Relaxed structures from a DFT study of Pt vacancy in PtAl2 (Fm-3m)

They can include metastable forms and reference structures, such as a clean host or a free molecule. Learned potentials proposed many of the starting structures, and made any amorphous part.

A periodic cell (Al64Pt31), relaxed in r2SCAN:
95
Lattice="-11.8111 0 0 0 0 -11.8111 0 -11.8111 0" pbc="T T T"
Pt -11.795 -11.778 -11.785
Pt -8.873 -8.851 -11.791
Pt -2.929 -8.835 -11.762
Pt -5.873 -5.888 -11.785
Pt -2.945 -2.966 -11.791
Pt -0.035 -5.94 -11.724
Al -4.484 -10.39 -10.383
Al -1.474 -10.398 -10.388
Al -4.494 -7.38 -10.389
Al -10.31 -10.331 -10.33
Al -7.377 -10.329 -10.329
Al -10.306 -7.384 -10.322
Al -7.379 -7.386 -10.326
Al -1.44 -7.344 -10.3
Al -10.329 -4.423 -10.32
Al -7.395 -4.428 -10.324
Al -4.425 -4.404 -10.331
Al -1.48 -4.4 -10.322
Al -10.333 -1.489 -10.324
Al -7.391 -1.485 -10.322
Al -4.423 -1.471 -10.329
Al -1.481 -1.473 -10.325
Pt -8.87 -11.791 -8.858
Pt -2.948 -11.777 -8.858
Pt -5.872 -8.854 -8.858
Pt -2.882 -8.786 -8.858
Pt -8.865 -5.927 -8.858
Pt -5.886 -2.965 -8.858
Pt -0.021 -2.959 -8.858
Al -10.31 -10.331 -7.386
Al -7.377 -10.329 -7.387
Al -10.306 -7.385 -7.394
Al -7.379 -7.386 -7.391
Al -1.438 -7.346 -7.416
Al -10.329 -4.423 -7.396
Al -7.395 -4.428 -7.392
Al -4.426 -4.403 -7.385
Al -1.479 -4.4 -7.394
Al -10.333 -1.489 -7.392
Al -7.391 -1.485 -7.395
Al -4.423 -1.471 -7.387
Al -1.481 -1.473 -7.391
Al -4.485 -10.39 -7.333
Al -1.474 -10.398 -7.329
Al -4.494 -7.38 -7.327
Pt -2.929 -8.835 -5.954
Pt -0.035 -5.94 -5.992
Pt -11.795 -11.779 -5.931
Pt -8.873 -8.851 -5.925
Pt -5.873 -5.889 -5.932
Pt -8.868 -2.962 -5.897
Pt -2.945 -2.967 -5.925
Pt -5.92 -0.015 -5.882
Al -10.367 -4.461 -4.454
Al -10.333 -10.318 -4.419
Al -7.389 -10.314 -4.424
Al -4.41 -10.315 -4.428
Al -1.481 -10.315 -4.421
Al -10.348 -7.367 -4.439
Al -7.38 -7.371 -4.436
Al -4.409 -7.386 -4.421
Al -1.481 -7.386 -4.429
Al -7.379 -4.449 -4.437
Al -4.412 -4.428 -4.419
Al -1.462 -4.443 -4.439
Al -10.355 -1.473 -4.436
Al -7.394 -1.488 -4.426
Al -4.409 -1.483 -4.424
Al -1.466 -1.475 -4.436
Pt -2.942 -11.803 -2.953
Pt -5.898 -8.847 -2.952
Pt -0.003 -8.844 -2.953
Pt -8.87 -5.903 -2.953
Pt -2.939 -5.908 -2.953
Pt -11.808 -2.965 -2.953
Pt -5.908 -2.959 -2.953
Pt -8.864 -0.002 -2.953
Al -10.333 -10.318 -1.486
Al -7.389 -10.313 -1.481
Al -4.41 -10.315 -1.477
Al -1.481 -10.315 -1.484
Al -10.348 -7.367 -1.466
Al -7.381 -7.371 -1.469
Al -4.41 -7.386 -1.484
Al -1.481 -7.386 -1.476
Al -10.367 -4.461 -1.451
Al -7.379 -4.449 -1.469
Al -4.412 -4.427 -1.486
Al -1.462 -4.442 -1.467
Al -10.355 -1.473 -1.469
Al -7.394 -1.488 -1.48
Al -4.409 -1.483 -1.481
Al -1.466 -1.474 -1.47
Pt -8.868 -2.962 -0.008
Pt -5.92 -0.014 -0.023

A periodic cell (Al64Pt31), relaxed in r2SCAN:
95
Lattice="-11.8111 0 0 0 0 -11.8111 0 -11.8111 0" pbc="T T T"
Pt -5.932 -11.799 -11.795
Pt -8.877 -8.878 -11.779
Pt -0.002 -0.004 -11.796
Pt -11.781 -5.964 -11.634
Al -10.334 -10.395 -10.376
Al -1.508 -10.397 -10.378
Al -1.574 -7.484 -10.434
Al -10.191 -4.342 -10.422
Al -1.586 -4.335 -10.43
Al -7.392 -10.334 -10.291
Al -4.45 -10.332 -10.313
Al -7.364 -7.369 -10.349
Al -4.414 -7.366 -10.308
Al -4.406 -4.47 -10.294
Al -7.349 -4.424 -10.341
Al -10.356 -1.506 -10.305
Al -4.433 -1.466 -10.333
Al -1.439 -1.518 -10.305
Al -7.416 -1.445 -10.282
Al -10.262 -7.559 -10.176
Pt -2.926 -11.808 -8.86
Pt -8.831 -5.865 -8.9
Al -0.046 -5.834 -8.93
Pt -5.891 -2.949 -8.855
Pt -8.949 -11.754 -8.8
Pt -5.913 -8.833 -8.848
Pt -2.748 -5.987 -8.778
Pt -11.781 -3.129 -8.801
Al -10.45 -10.042 -7.453
Al -1.532 -10.404 -7.352
Al -7.383 -10.334 -7.38
Al -4.438 -10.326 -7.384
Pt -10.674 -7.365 -7.394
Al -7.449 -7.367 -7.397
Al -4.401 -7.376 -7.388
Al -4.415 -4.457 -7.398
Al -7.364 -4.416 -7.395
Al -10.35 -1.529 -7.388
Al -7.403 -1.474 -7.384
Al -4.42 -1.472 -7.38
Al -1.445 -1.495 -7.395
Al -1.304 -7.514 -7.254
Al -1.578 -4.327 -7.285
Al -10.259 -4.583 -7.209
Pt -11.765 -11.768 -5.982
Pt -8.822 -8.868 -5.897
Pt -2.909 -8.841 -5.923
Pt -5.913 -5.917 -5.931
Pt -8.876 -2.985 -5.886
Pt -2.962 -2.934 -5.859
Pt -5.909 -0.001 -5.913
Al -10.447 -7.314 -4.718
Al -4.424 -10.312 -4.452
Al -10.326 -10.32 -4.445
Al -7.379 -10.321 -4.444
Al -1.419 -10.323 -4.442
Al -7.384 -7.384 -4.431
Al -4.438 -7.38 -4.439
Al -1.533 -7.415 -4.359
Al -7.392 -4.473 -4.431
Al -4.451 -4.451 -4.433
Al -10.331 -4.386 -4.368
Al -1.511 -4.383 -4.364
Al -10.352 -1.453 -4.439
Al -7.398 -1.477 -4.449
Al -4.443 -1.459 -4.413
Al -1.428 -1.432 -4.449
Pt -8.865 -11.793 -2.97
Pt -2.928 -11.78 -2.983
Pt -5.91 -8.851 -2.953
Pt -11.765 -8.783 -2.995
Pt -8.948 -5.963 -3.009
Pt -2.925 -5.905 -2.956
Pt -5.931 -2.969 -2.965
Pt -0.001 -2.968 -2.949
Al -4.444 -10.351 -1.494
Al -10.352 -10.325 -1.499
Al -7.398 -10.314 -1.476
Al -1.429 -10.315 -1.52
Al -7.403 -7.38 -1.479
Al -4.42 -7.385 -1.482
Al -1.444 -7.369 -1.456
Al -7.416 -4.481 -1.507
Al -4.432 -4.431 -1.487
Al -10.347 -1.466 -1.487
Al -1.479 -1.469 -1.484
Al -7.366 -1.447 -1.506
Al -4.443 -1.449 -1.504
Al -10.349 -7.376 -1.424
Al -10.356 -4.459 -1.446
Al -1.439 -4.46 -1.434
Pt -2.963 -8.906 -0.019
Pt -5.89 -5.91 -0.005
Pt -8.815 -2.908 -0.044
Pt -2.992 -2.924 -0.029

A periodic cell (Al64Pt31), relaxed in r2SCAN:
95
Lattice="-11.8111 0 0 0 0 -11.8111 0 -11.8111 0" pbc="T T T"
Pt -2.924 -8.891 -11.797
Pt -5.907 -5.931 -11.778
Pt -11.797 -0.008 -11.786
Pt -5.886 -0.012 -11.808
Pt -11.796 -5.948 -11.731
Al -10.309 -10.38 -10.359
Al -10.243 -7.465 -10.431
Al -10.267 -4.356 -10.417
Al -1.52 -4.396 -10.391
Al -4.419 -10.356 -10.324
Al -1.463 -10.374 -10.336
Al -7.355 -10.35 -10.33
Al -1.476 -7.487 -10.347
Al -7.397 -7.399 -10.303
Al -4.406 -7.393 -10.327
Al -7.403 -4.483 -10.287
Al -4.411 -4.455 -10.319
Al -10.326 -1.502 -10.323
Al -7.368 -1.485 -10.319
Al -4.42 -1.496 -10.315
Al -1.456 -1.514 -10.329
Pt -8.877 -11.797 -8.862
Pt -5.887 -8.855 -8.867
Pt -2.861 -5.947 -8.858
Pt -11.795 -3.044 -8.857
Pt -5.904 -2.989 -8.851
Pt -2.912 -0.009 -8.859
Pt -8.985 -5.944 -8.832
Al -11.635 -5.997 -8.699
Al -1.486 -10.38 -7.372
Al -7.373 -10.321 -7.414
Al -4.429 -10.348 -7.401
Al -7.406 -7.386 -7.403
Al -4.426 -7.396 -7.387
Al -7.384 -4.459 -7.378
Al -4.411 -4.461 -7.395
Al -10.327 -1.495 -7.389
Al -7.372 -1.468 -7.401
Al -4.421 -1.486 -7.387
Al -1.449 -1.502 -7.388
Al -10.282 -10.375 -7.344
Al -1.557 -7.466 -7.309
Al -1.544 -4.358 -7.33
Al -10.215 -4.307 -7.278
Pt -11.769 -5.944 -6.049
Pt -11.8 -11.797 -5.94
Pt -5.911 -11.794 -5.917
Pt -8.851 -8.864 -5.912
Pt -2.943 -8.909 -5.907
Pt -5.898 -5.922 -5.921
Pt -2.958 -2.954 -5.875
Pt -8.794 -2.914 -5.856
Al -7.39 -10.307 -4.453
Al -10.341 -7.385 -4.467
Al -1.429 -7.399 -4.46
Al -1.413 -4.484 -4.465
Al -10.353 -10.321 -4.435
Al -4.426 -10.347 -4.419
Al -1.457 -10.35 -4.417
Al -7.376 -7.369 -4.438
Al -4.404 -7.397 -4.441
Al -10.316 -4.46 -4.446
Al -4.412 -4.462 -4.426
Al -7.36 -4.446 -4.421
Al -10.339 -1.469 -4.434
Al -7.339 -1.456 -4.402
Al -4.429 -1.468 -4.429
Al -1.446 -1.485 -4.431
Pt -8.855 -11.795 -2.974
Pt -5.901 -8.852 -2.964
Pt -8.859 -5.922 -2.959
Pt -2.904 -5.931 -2.969
Pt -11.789 -2.99 -2.966
Pt -11.806 -8.854 -2.949
Pt -5.88 -2.975 -2.943
Pt -2.935 -0.013 -2.948
Al -1.451 -10.356 -1.482
Al -10.339 -10.348 -1.492
Al -7.356 -10.347 -1.489
Al -4.418 -10.334 -1.481
Al -10.325 -7.396 -1.488
Al -7.379 -7.398 -1.466
Al -4.409 -7.393 -1.471
Al -1.454 -7.392 -1.467
Al -10.333 -4.461 -1.472
Al -7.364 -4.462 -1.474
Al -4.412 -4.48 -1.475
Al -1.445 -4.455 -1.472
Al -10.325 -1.486 -1.484
Al -7.366 -1.468 -1.491
Al -4.421 -1.478 -1.483
Al -1.442 -1.496 -1.482
Pt -8.844 -8.91 -0.006
Pt -8.812 -2.953 -0.021
Pt -2.962 -2.955 -0.024
